Relaxed structures from a DFT study of Si in place of Al at the 180° domain wall on (21-30) in wurtzite AlN

They can include metastable forms and reference structures, such as a clean host or a free molecule. Learned potentials proposed many of the starting structures, and made any amorphous part.

The defect with the wall at one place (Al161N162Si, charge +1), relaxed in r2SCAN+rVV10:
324
Lattice="14.9181 0 0 0 8.2116 0 -0.0002 2.931 27.5021" pbc="T T T"
N 2.644 0.24 0.376
N 7.617 0.24 0.376
N 12.59 0.24 0.376
Al 4.559 0.252 0.381
Al 9.532 0.252 0.381
Al 14.505 0.252 0.381
N 0.157 1.984 0.717
Al 2.072 1.971 0.717
N 5.13 1.984 0.716
Al 7.045 1.971 0.717
N 10.103 1.984 0.717
Al 12.018 1.971 0.718
N 2.64 5.526 1.399
Al 4.561 5.529 1.405
N 7.614 5.526 1.399
Al 9.534 5.529 1.406
N 12.586 5.526 1.4
Al 14.507 5.529 1.406
N 0.171 7.279 1.715
Al 2.058 7.272 1.703
N 5.143 7.279 1.713
Al 7.03 7.272 1.703
N 10.117 7.279 1.714
Al 12.003 7.273 1.704
N 2.654 2.589 2.392
Al 4.545 2.588 2.384
N 7.627 2.589 2.392
Al 9.518 2.588 2.385
N 12.6 2.589 2.393
Al 14.491 2.588 2.386
N 0.168 4.342 2.735
Al 2.061 4.346 2.723
N 5.141 4.342 2.732
Al 7.033 4.346 2.723
N 10.114 4.342 2.733
Al 12.006 4.346 2.724
N 2.65 7.866 3.405
Al 4.547 7.868 3.405
N 7.623 7.866 3.405
Al 9.52 7.868 3.407
N 12.596 7.866 3.406
Al 14.492 7.868 3.407
N 0.164 1.415 3.749
Al 2.062 1.413 3.743
N 5.137 1.415 3.745
Al 7.035 1.412 3.743
N 10.11 1.415 3.747
Al 12.008 1.413 3.744
N 2.65 4.93 4.425
Al 4.547 4.931 4.422
N 7.623 4.93 4.424
Al 9.52 4.93 4.424
N 12.597 4.93 4.427
Al 14.493 4.93 4.426
N 0.164 6.691 4.764
Al 2.064 6.691 4.755
N 5.136 6.691 4.76
Al 7.036 6.691 4.754
N 10.11 6.691 4.762
Al 12.009 6.691 4.756
N 2.65 1.999 5.441
Al 4.549 1.999 5.434
N 7.623 1.999 5.44
Al 9.521 2 5.436
N 12.597 2 5.443
Al 14.494 1.999 5.438
N 0.164 3.758 5.789
Al 2.063 3.759 5.775
N 5.136 3.758 5.78
Al 7.034 3.759 5.774
N 10.11 3.759 5.783
Al 12.008 3.759 5.776
Al 4.548 7.278 6.449
N 2.65 7.277 6.456
N 7.622 7.277 6.456
Al 9.52 7.277 6.451
N 12.596 7.278 6.458
Al 14.493 7.278 6.451
N 0.164 0.827 6.801
Al 2.063 0.825 6.787
N 5.136 0.825 6.794
Al 7.034 0.825 6.788
N 10.109 0.826 6.797
Al 12.005 0.825 6.789
N 2.647 4.344 7.477
Al 4.547 4.345 7.466
N 7.621 4.344 7.474
Al 9.519 4.345 7.469
N 12.598 4.345 7.479
Al 14.494 4.346 7.475
N 0.164 6.108 7.818
Al 2.063 6.106 7.804
N 5.133 6.104 7.811
Al 7.032 6.104 7.804
N 10.109 6.105 7.814
Al 12.006 6.106 7.805
N 2.648 1.412 8.489
Al 4.548 1.412 8.48
N 7.62 1.412 8.489
Al 9.517 1.412 8.483
N 12.595 1.413 8.492
Al 14.49 1.413 8.484
Al 2.063 3.169 8.821
N 5.131 3.172 8.828
Al 7.032 3.171 8.822
N 10.109 3.171 8.832
Al 12.003 3.171 8.819
N 0.163 3.168 8.851
N 2.646 6.692 9.507
Al 4.548 6.691 9.497
N 7.618 6.69 9.506
Al 9.515 6.692 9.499
N 12.598 6.693 9.509
Al 14.493 6.699 9.499
Al 2.063 8.453 9.834
N 5.13 8.451 9.843
Al 7.031 8.451 9.836
N 10.108 8.452 9.845
Al 12.002 8.45 9.834
N 0.163 8.465 9.86
N 2.635 3.753 10.527
Al 4.545 3.757 10.514
N 7.622 3.757 10.522
Al 9.518 3.758 10.517
N 12.598 3.758 10.526
Al 14.484 3.773 10.518
Al 11.999 5.52 10.85
N 0.164 5.518 10.861
Al 2.063 5.519 10.85
N 5.127 5.516 10.859
Al 7.03 5.517 10.854
N 10.108 5.517 10.86
N 2.634 9.041 11.538
Al 4.544 9.036 11.529
N 7.621 9.038 11.535
Al 9.517 9.035 11.533
N 12.6 9.037 11.539
Al 14.485 9.02 11.545
Al 2.082 2.588 11.883
N 5.13 2.583 11.871
Al 7.028 2.583 11.867
N 10.124 2.586 11.884
Al 12.01 2.579 11.856
N 0.132 2.615 11.978
Al 9.517 6.101 12.549
Al 14.485 6.093 12.534
N 2.635 6.098 12.556
Al 4.546 6.102 12.55
N 7.62 6.103 12.553
N 12.599 6.101 12.552
N 0.163 7.844 12.892
Al 2.064 7.86 12.883
N 5.125 7.864 12.887
Al 7.028 7.865 12.883
N 10.109 7.861 12.888
Al 11.996 7.862 12.882
N 2.663 3.168 13.564
Al 4.563 3.17 13.563
N 7.614 3.168 13.564
Al 9.503 3.17 13.563
N 12.704 3.17 13.564
Si 14.483 3.171 13.562
N 0.133 4.821 13.883
Al 2.081 4.911 13.898
N 5.129 4.93 13.905
Al 7.026 4.929 13.901
N 10.124 4.917 13.902
Al 12.008 4.941 13.903
Al 4.544 8.449 14.585
Al 9.516 8.449 14.583
Al 14.482 8.443 14.567
N 2.641 8.46 14.574
N 7.626 8.455 14.576
N 12.604 8.457 14.573
N 0.137 2.063 14.828
Al 2.079 2.004 14.91
N 5.134 1.992 14.919
Al 7.025 1.994 14.926
N 10.129 2 14.906
Al 12.008 1.986 14.934
N 2.644 5.512 15.585
Al 4.542 5.521 15.606
N 7.628 5.516 15.591
Al 9.514 5.521 15.605
N 12.609 5.516 15.588
Al 14.484 5.52 15.617
N 0.159 7.272 15.883
Al 2.084 7.266 15.902
N 5.117 7.268 15.908
Al 7.043 7.266 15.903
N 10.104 7.268 15.902
Al 12.016 7.267 15.903
N 2.623 2.592 16.584
Al 4.554 2.61 16.593
N 7.618 2.6 16.586
Al 9.531 2.615 16.589
N 12.598 2.606 16.581
Al 14.501 2.632 16.591
N 0.163 4.35 16.924
Al 2.078 4.332 16.933
N 5.121 4.341 16.929
Al 7.041 4.33 16.927
N 10.107 4.344 16.926
Al 12.013 4.335 16.931
Al 0.26 7.871 17.685
N 2.169 7.858 17.675
Al 5.23 7.877 17.692
N 7.144 7.865 17.677
Al 10.203 7.876 17.689
N 12.123 7.866 17.673
Al 2.741 9.589 18.029
N 4.652 9.609 18.018
Al 7.719 9.595 18.026
N 9.637 9.61 18.013
Al 12.692 9.595 18.023
N 14.615 9.611 17.992
Al 0.259 4.944 18.719
N 2.177 4.937 18.7
Al 5.229 4.942 18.717
N 7.148 4.939 18.698
Al 10.2 4.943 18.715
N 12.123 4.94 18.698
Al 2.761 6.684 19.015
N 4.645 6.692 19.016
Al 7.731 6.685 19.011
N 9.619 6.693 19.013
Al 12.703 6.686 19.013
N 14.591 6.693 19.009
Al 0.272 10.212 19.688
N 2.16 10.211 19.691
Al 5.244 10.212 19.695
N 7.135 10.213 19.691
Al 10.218 10.212 19.692
N 12.112 10.213 19.687
Al 2.757 3.756 20.034
N 4.647 3.753 20.033
Al 7.728 3.758 20.031
N 9.621 3.753 20.031
Al 12.701 3.759 20.031
N 14.593 3.753 20.027
Al 0.269 7.281 20.715
N 2.165 7.278 20.704
Al 5.243 7.281 20.718
N 7.14 7.278 20.705
Al 10.214 7.281 20.716
N 12.111 7.279 20.703
N 4.652 9.039 21.047
N 9.626 9.04 21.045
N 14.597 9.04 21.04
Al 2.754 9.035 21.054
Al 7.727 9.037 21.053
Al 12.698 9.037 21.052
Al 0.268 4.341 21.731
N 2.164 4.341 21.722
Al 5.242 4.342 21.733
N 7.138 4.342 21.723
Al 10.213 4.342 21.732
N 12.11 4.342 21.722
Al 2.753 6.102 22.065
N 4.651 6.102 22.061
Al 7.725 6.103 22.064
N 9.625 6.103 22.06
Al 12.697 6.103 22.064
N 14.596 6.102 22.057
Al 0.265 9.622 22.745
N 2.164 9.622 22.741
Al 5.239 9.622 22.748
N 7.138 9.623 22.742
Al 10.211 9.623 22.747
N 12.111 9.623 22.741
Al 2.754 3.171 23.081
N 4.651 3.171 23.08
Al 7.727 3.172 23.08
N 9.624 3.172 23.08
Al 12.699 3.172 23.08
N 14.596 3.171 23.078
Al 0.267 6.689 23.758
N 2.164 6.686 23.755
Al 5.24 6.689 23.759
N 7.138 6.686 23.756
Al 10.212 6.689 23.759
N 12.111 6.686 23.755
Al 2.755 8.444 24.096
N 4.652 8.447 24.098
Al 7.728 8.445 24.096
N 9.625 8.447 24.098
Al 12.7 8.445 24.095
N 14.597 8.447 24.095
Al 0.269 3.755 24.78
N 2.16 3.76 24.771
Al 5.242 3.755 24.781
N 7.133 3.76 24.771
Al 10.214 3.755 24.781
N 12.106 3.76 24.771
Al 2.756 5.513 25.117
N 4.647 5.512 25.111
Al 7.73 5.514 25.117
N 9.621 5.512 25.111
Al 12.702 5.514 25.117
N 14.593 5.512 25.11
Al 0.271 9.04 25.799
N 2.158 9.034 25.789
Al 5.244 9.04 25.799
N 7.131 9.034 25.789
Al 10.217 9.04 25.8
N 12.104 9.034 25.789
Al 2.741 10.783 26.097
N 4.661 10.786 26.104
Al 7.714 10.784 26.098
N 9.635 10.787 26.105
Al 12.686 10.784 26.098
N 14.607 10.786 26.104
Al 0.256 6.13 26.784
N 2.172 6.117 26.786
Al 5.23 6.131 26.784
N 7.145 6.117 26.786
Al 10.203 6.13 26.785
N 12.118 6.117 26.787
Al 2.743 7.849 27.122
Al 7.716 7.849 27.122
Al 12.688 7.849 27.122
N 4.657 7.861 27.127
N 9.631 7.861 27.128
N 14.603 7.861 27.127
